Relaxed structures from a DFT study of interstitial H near the interface of SiO2 on 4H-SiC(1-100)

They can include metastable forms and reference structures, such as a clean host or a free molecule. Learned potentials proposed many of the starting structures, and made any amorphous part.

A periodic cell (C160H9O138Si224, net moment 1 μB), relaxed in HSE06:
531
Lattice="12.3112 10.0772 0 -12.3112 10.0772 0 -0.1149 0.7693 25.09" pbc="T T T"
Si -4.683 5.168 0.197
Si 4.531 5.28 0.186
C -4.543 7.073 0.207
C 7.77 7.074 0.212
C -7.701 7.191 0.166
C 4.612 7.193 0.167
H -9.274 10.025 0.186
H 3.043 10.026 0.185
Si -4.685 15.247 0.202
Si 4.53 15.355 0.185
Si 1.482 5.292 0.328
C 1.495 7.182 0.252
Si 1.482 15.367 0.329
C 1.493 17.256 0.252
Si -1.561 5.143 0.368
C -1.565 7.036 0.38
Si -1.56 15.221 0.37
C -1.565 17.113 0.381
Si 3.029 2.784 1.131
C -3.158 4.539 1.143
Si -9.251 7.759 1.141
Si -6.142 7.769 1.063
Si 3.062 7.761 1.141
Si 6.171 7.771 1.066
Si -6.214 12.768 1.147
Si 3.032 12.86 1.132
C -3.157 14.618 1.143
C -6.234 14.654 1.064
C 6.078 14.653 1.061
Si -0.013 2.645 1.171
Si -3.124 2.695 1.243
C -0.008 4.533 1.186
C 3.038 4.677 1.195
Si -3.094 7.755 1.21
Si -0.027 7.758 1.194
Si 9.219 7.756 1.214
C -9.265 9.627 1.21
C -0.072 9.637 1.206
C 3.049 9.629 1.209
C -6.141 9.653 1.172
C -3.117 9.651 1.194
C 6.173 9.654 1.175
C 9.196 9.651 1.199
Si -0.013 12.724 1.169
Si -3.125 12.772 1.238
Si 6.102 12.768 1.15
C -0.008 14.61 1.188
C 3.038 14.753 1.196
Si -0.027 17.834 1.197
C -0.073 19.712 1.21
C 1.532 2.085 2.039
Si -7.716 10.278 2.031
Si 1.504 10.269 2.049
Si 4.598 10.279 2.031
C -7.759 12.177 2.011
C 1.534 12.162 2.036
C 4.556 12.178 2.01
C -1.565 2.078 2.083
Si -10.809 10.269 2.053
Si -4.645 10.265 2.098
Si -1.585 10.261 2.104
Si 7.669 10.266 2.104
Si 10.727 10.261 2.11
C -4.679 12.161 2.072
C -1.566 12.156 2.077
C 7.636 12.162 2.081
Si -6.199 5.216 2.882
Si -3.13 5.209 2.925
Si 6.112 5.216 2.883
C -6.161 7.114 2.86
C 3.058 7.136 2.927
C 6.153 7.115 2.862
Si -3.129 15.287 2.927
C 3.055 17.213 2.928
Si -0.026 5.198 2.956
Si 3.047 5.249 2.957
C -3.102 7.105 2.958
C -0.023 7.099 2.951
Si -0.026 15.275 2.959
Si 3.048 15.326 2.958
C -3.1 17.183 2.961
C -0.023 17.175 2.955
Si -1.568 2.701 3.842
Si 1.515 2.704 3.821
C -4.667 4.592 3.809
C -1.583 4.588 3.822
C 1.513 4.593 3.847
C 4.587 4.598 3.811
Si -4.648 7.732 3.816
Si -1.562 7.729 3.842
Si 1.516 7.745 3.829
Si 7.667 7.734 3.821
Si -7.706 7.75 3.789
Si 4.608 7.75 3.788
C -10.81 9.632 3.83
C -7.715 9.638 3.81
C 1.504 9.633 3.825
C 4.6 9.638 3.81
Si -7.74 12.785 3.801
Si -4.663 12.782 3.828
Si -1.569 12.779 3.835
Si 1.517 12.782 3.816
Si 4.575 12.786 3.799
Si 7.652 12.781 3.839
C -4.666 14.67 3.809
C -1.582 14.666 3.824
C 1.514 14.671 3.85
C 4.587 14.676 3.813
Si -1.561 17.806 3.847
Si 1.515 17.821 3.833
C -4.644 9.62 3.851
C -1.574 9.618 3.857
C 7.67 9.622 3.857
C 10.739 9.618 3.864
Si -0.029 0.181 4.729
C -0.028 2.079 4.713
Si -9.263 10.259 4.703
Si -6.188 10.262 4.71
Si -3.11 10.256 4.731
Si -0.029 10.259 4.72
Si 3.052 10.259 4.698
Si 6.125 10.263 4.714
Si 9.206 10.256 4.741
C -9.267 12.154 4.702
C -6.2 12.155 4.691
C -3.116 12.154 4.705
C -0.027 12.156 4.703
C 3.051 12.155 4.693
C 6.111 12.156 4.699
C 9.202 12.153 4.721
Si -4.656 5.222 5.59
Si -1.576 5.222 5.599
Si 1.505 5.223 5.619
Si 4.589 5.225 5.585
C -7.715 7.122 5.576
C -4.648 7.113 5.591
C -1.566 7.112 5.612
C 1.512 7.117 5.61
C 4.601 7.121 5.574
C 7.669 7.117 5.597
Si -4.652 15.303 5.591
Si -1.574 15.3 5.602
Si 1.505 15.301 5.623
Si 4.586 15.303 5.59
C -1.564 17.19 5.617
C 1.51 17.195 5.615
Si -0.037 2.704 6.484
C -3.11 4.591 6.482
C -0.045 4.592 6.497
C 3.052 4.593 6.495
Si -6.181 7.742 6.474
Si -3.109 7.738 6.487
Si -0.032 7.738 6.5
Si 3.061 7.737 6.48
Si 6.133 7.744 6.476
C -9.266 9.628 6.481
C -6.183 9.629 6.48
C -3.105 9.625 6.496
C -0.031 9.627 6.491
C 3.05 9.625 6.473
C 6.129 9.631 6.484
C 9.213 9.629 6.508
Si -9.271 12.779 6.47
Si -6.19 12.779 6.458
Si -3.113 12.781 6.472
Si -0.036 12.78 6.471
Si 3.047 12.781 6.458
Si 6.119 12.779 6.467
Si 9.208 12.779 6.492
C -6.192 14.667 6.466
C -3.108 14.671 6.485
C -0.044 14.67 6.504
C 3.049 14.672 6.503
C 6.116 14.666 6.47
Si -3.103 17.818 6.497
Si -0.032 17.816 6.509
Si 3.057 17.816 6.486
C -0.031 19.705 6.502
C -7.726 12.152 7.324
C -4.65 12.154 7.346
C 1.508 12.151 7.325
C 4.579 12.154 7.336
C -1.563 2.086 7.396
C 1.495 2.078 7.357
Si -10.806 10.26 7.377
Si -7.725 10.257 7.353
Si -4.643 10.261 7.365
Si -1.567 10.258 7.379
Si 1.51 10.255 7.361
Si 4.585 10.258 7.355
Si 7.67 10.262 7.372
Si 10.75 10.264 7.398
C -1.578 12.159 7.354
C 7.662 12.155 7.35
C -6.173 7.113 8.243
C 6.143 7.117 8.245
Si -6.19 15.301 8.232
Si 6.115 15.298 8.237
Si -3.108 5.224 8.259
Si -0.053 5.222 8.279
Si 3.054 5.22 8.279
C -3.109 7.113 8.261
C -0.039 7.112 8.283
C 3.065 7.111 8.265
Si -3.101 15.305 8.268
Si -0.053 15.298 8.291
Si 3.045 15.298 8.294
C -3.098 17.197 8.274
C -0.04 17.192 8.293
C 3.058 17.192 8.273
Si 1.485 2.699 9.123
C -4.66 4.593 9.094
C 1.487 4.589 9.146
Si -7.693 7.729 9.143
Si -4.641 7.745 9.145
Si 1.517 7.733 9.142
Si 4.619 7.733 9.141
C -7.719 9.613 9.118
C -4.633 9.631 9.135
C 1.508 9.61 9.135
C 4.589 9.618 9.121
C 7.679 9.633 9.143
Si -7.721 12.781 9.074
Si -4.65 12.783 9.113
Si -1.586 12.786 9.124
Si 1.5 12.77 9.078
Si 4.576 12.78 9.094
Si 7.661 12.784 9.115
C -4.656 14.67 9.092
Si -1.562 2.715 9.182
C -1.588 4.606 9.208
C 4.607 4.593 9.164
Si -1.589 7.736 9.17
Si 7.675 7.748 9.151
C -10.812 9.628 9.155
C -1.566 9.616 9.151
C 10.757 9.637 9.177
C -1.582 14.676 9.222
C 1.478 14.657 9.169
C 4.599 14.668 9.175
Si -1.578 17.823 9.193
Si 1.511 17.816 9.157
C -9.261 12.124 9.906
C -6.204 12.144 9.945
C -0.033 12.101 9.897
C 3.024 12.127 9.944
C 6.106 12.146 9.944
Si -9.253 10.227 10.005
Si -0.027 10.233 10.035
Si 3.049 10.228 10.008
Si -6.185 10.262 9.983
Si -3.093 10.268 10.03
Si 6.125 10.264 9.986
Si 9.217 10.275 10.042
C -3.11 12.152 10.004
C 9.194 12.158 10.014
C -0.016 2.104 10.103
Si -0.023 20.355 10.081
Si -4.666 5.236 10.838
Si -4.661 15.311 10.835
Si 1.478 5.24 10.913
C -7.647 7.112 10.929
C -4.633 7.135 10.929
C 1.516 7.133 10.924
C 4.662 7.12 10.927
C 7.681 7.133 10.934
H -0.004 12.52 10.903
C 1.515 17.198 10.934
Si 4.646 5.224 10.973
Si -1.598 5.26 11.015
C -1.602 7.155 10.983
Si -1.586 15.325 11.047
Si 1.458 15.3 10.953
Si 4.639 15.294 10.984
C -1.593 17.225 11.007
Si -9.277 12.781 11.601
C 3.031 4.593 11.732
C -6.175 9.679 11.749
Si -6.246 12.754 11.694
Si 2.998 12.784 11.659
Si 6.074 12.757 11.688
C -3.195 4.569 11.778
Si 3.105 7.707 11.77
Si -6.136 7.806 11.828
Si -0.032 7.776 11.795
Si 6.175 7.809 11.825
C -9.238 9.57 11.788
C 3.065 9.585 11.792
C -3.09 9.697 11.82
C 6.136 9.681 11.751
C 9.223 9.698 11.831
Si -3.094 12.762 11.773
Si 9.21 12.767 11.783
C -6.104 14.626 11.838
C -3.192 14.639 11.777
C 6.205 14.628 11.846
C 3.021 14.666 11.76
Si 3.109 17.772 11.772
Si -0.02 17.862 11.809
Si -0.013 2.757 11.92
C -0.05 4.655 11.923
Si -3.139 7.821 11.86
C -0.019 9.656 11.856
Si -3.137 17.898 11.872
C -0.017 19.722 11.873
C -0.062 14.788 12.032
C 1.617 2.059 12.648
Si -7.72 10.284 12.639
Si -4.662 10.335 12.647
Si 4.592 10.289 12.638
C -7.796 12.175 12.577
C -4.707 12.2 12.606
C 4.532 12.178 12.568
C 7.605 12.202 12.617
C -1.577 2.093 12.707
Si -10.74 10.232 12.684
Si 1.558 10.227 12.707
Si 7.648 10.338 12.654
Si -1.55 10.281 12.782
Si 10.762 10.298 12.788
C 1.634 12.134 12.828
C -1.661 12.151 12.842
Si -0.031 13.088 12.9
O -3.621 4.943 13.133
O -3.616 15.016 13.129
O 3.277 6.932 13.22
O 3.293 17.005 13.225
O -0.078 7.116 13.295
O -0.01 17.293 13.345
Si 2.983 5.343 13.435
O -5.918 7.514 13.458
O 6.383 7.517 13.454
O -3.338 7.571 13.491
Si -5.158 14.518 13.495
Si 7.15 14.521 13.509
Si 3.002 15.418 13.46
O -3.345 17.65 13.502
Si 0.076 5.522 13.607
H -1.649 2.486 13.73
Si 0.1 15.708 13.692
O -4.987 12.908 13.85
O 2.127 2.533 13.928
H -2.065 12.34 13.852
O 7.312 12.909 13.856
H -7.676 9.837 14.045
H 4.624 9.843 14.045
O 2.293 12.444 14.098
Si -8.545 12.867 14.112
O 1.558 5.259 14.175
O 1.708 9.624 14.2
O -10.578 9.737 14.218
O -4.691 9.741 14.165
O 7.608 9.741 14.171
Si 3.893 12.847 14.15
O 1.585 15.353 14.226
O 3.993 4.414 14.309
Si -4.643 8.116 14.323
Si 7.654 8.116 14.324
O -1.463 9.755 14.336
O 4.029 14.488 14.312
O 10.821 9.834 14.361
O -5.701 5.096 14.848
O -0.917 5.122 14.815
O -5.706 15.193 14.816
O -0.907 15.412 14.922
O -8.093 12.188 15.479
O 4.452 12.218 15.501
Si 1.784 8.989 15.676
O 2.808 17.846 15.743
Si 1.775 19.105 15.665
O 2.812 7.728 15.772
O -4.626 7.859 15.918
O 7.656 7.855 15.919
Si -1.105 9.434 15.887
Si -1.123 19.51 15.894
O 0.257 8.554 16.026
O 0.249 18.639 15.976
Si -0.936 4.716 16.381
Si -0.91 14.866 16.442
Si -6.162 15.24 16.36
Si 6.142 15.27 16.389
O -1.273 3.136 16.466
O -7.2 6.446 16.457
O 5.122 6.413 16.483
O -1.247 13.282 16.452
O -2.334 8.733 16.635
O -2.35 18.773 16.618
O -10.001 10.124 16.744
O 2.346 10.122 16.704
O -0.798 10.788 16.69
Si 4.02 7.519 16.848
Si -8.301 7.553 16.825
O 11.506 10.731 16.78
Si -8.074 12.934 16.916
Si 4.295 12.931 16.945
O -6.782 13.876 16.966
O 2.994 3.867 17.114
O 0.501 4.946 17.126
O -2.112 5.496 17.146
O -7.662 9.048 17.081
O 4.66 9.016 17.096
O 2.999 13.887 17.073
O 5.53 13.94 17.079
O -4.783 15.328 17.145
O -4.801 5.309 17.179
Si -3.79 8.386 17.243
Si 8.5 8.38 17.237
O 0.539 15.047 17.174
O -2.085 15.596 17.254
Si -0.604 12.168 17.434
Si -0.599 2.06 17.466
O 0.954 2.44 17.7
Si -8.692 10.17 17.709
Si 3.632 10.153 17.701
O 0.945 12.521 17.717
Si 1.564 3.935 17.838
Si 1.595 13.999 17.842
O 4.239 11.641 17.928
O -8.09 11.661 17.92
Si -3.475 5.566 18.011
O -4.535 9.659 17.973
O 7.783 9.669 17.967
Si -3.5 15.637 18.029
O 3.291 7.101 18.236
O 3.279 17.208 18.212
O -3.625 7.171 18.34
O -3.693 17.243 18.338
O -1.252 2.154 18.931
O -1.284 12.22 18.892
O -3.441 4.392 19.146
O -9.091 9.621 19.18
O 3.197 9.606 19.163
O -3.491 14.47 19.168
O 1.822 4.332 19.379
O 1.893 14.392 19.379
Si -4.304 10.22 19.512
Si 8.017 10.224 19.507
Si -8.962 8.044 19.55
Si 3.345 8.036 19.559
O -2.735 9.804 19.646
O 9.584 9.805 19.645
O -4.438 11.877 19.8
O 7.889 11.884 19.786
O -7.493 7.787 20.157
O 4.815 7.804 20.171
Si -3.774 13.343 20.326
Si 8.556 13.351 20.311
O -0.612 8.188 20.364
O -0.609 18.262 20.364
Si -1.026 2.184 20.532
O 2.084 7.649 20.461
O -5.307 9.33 20.48
O 7.012 9.333 20.476
Si -1.032 12.263 20.493
O 2.089 17.736 20.453
Si -1.64 9.399 20.757
Si -1.638 19.47 20.761
Si 1.214 4.355 20.874
Si 1.235 14.424 20.854
O 0.199 3.107 21.021
O 0.411 5.761 21.047
O -0.784 10.752 21.032
O 0.2 13.188 20.962
O 0.433 15.832 21.02
O -2.403 2.823 21.082
Si 0.62 7.369 21.071
Si -6.205 8.082 21.078
Si 6.113 8.088 21.082
O 11.526 10.745 21.058
O -2.402 12.9 21.064
Si 0.628 17.442 21.062
O -5.38 6.693 21.255
O 6.931 6.692 21.257
O 7.783 14.277 21.435
O -4.536 14.264 21.462
O 2.437 4.159 21.953
O -2.619 8.989 21.967
O 9.688 8.977 21.964
O 2.432 14.219 21.959
Si -4.513 5.661 22.17
Si -4.519 15.735 22.178
O -3.074 6.44 22.358
O -3.077 16.509 22.366
O -6.827 8.355 22.538
O 5.498 8.364 22.545
O 0.636 7.902 22.582
O 0.641 17.965 22.579
Si -2.932 7.899 23.083
O -9.376 8.978 23.14
O 2.94 8.977 23.139
Si -2.931 17.97 23.086
Si 2.742 4.514 23.503
Si 2.74 14.586 23.504
Si -7.839 8.935 23.63
Si 4.478 8.938 23.631
O -4.993 5.476 23.721
Si 1.41 8.795 23.66
O -11.554 10.294 23.701
O 0.764 10.302 23.701
O -5.003 15.557 23.728
Si 1.405 18.865 23.659
O 4.091 5.423 23.768
O -7.344 10.497 23.756
O 4.967 10.501 23.762
O 4.088 15.497 23.768
O 1.457 5.423 23.92
O -4.304 8.242 23.927
O 8.011 8.241 23.932
O -1.819 10.948 23.913
O 10.491 10.945 23.916
O -4.664 10.979 23.88
O 7.649 10.976 23.883
O 1.456 15.495 23.922
H -1.627 5.498 24.047
H -1.624 15.574 24.049
O -1.659 8.115 24.067
O -1.657 18.189 24.067
Si -0.331 1.032 24.584
O 2.857 3.268 24.575
Si -0.329 11.113 24.581
Si -6.139 11.196 24.571
Si 6.176 11.197 24.574
Si -3.242 11.285 24.62
Si 9.07 11.283 24.625
O 2.86 13.341 24.578
O -0.092 2.648 24.784
O -0.091 12.729 24.781
O -6.354 12.803 24.76
O 5.966 12.804 24.763
O -3.231 12.905 24.828
O 9.081 12.902 24.834
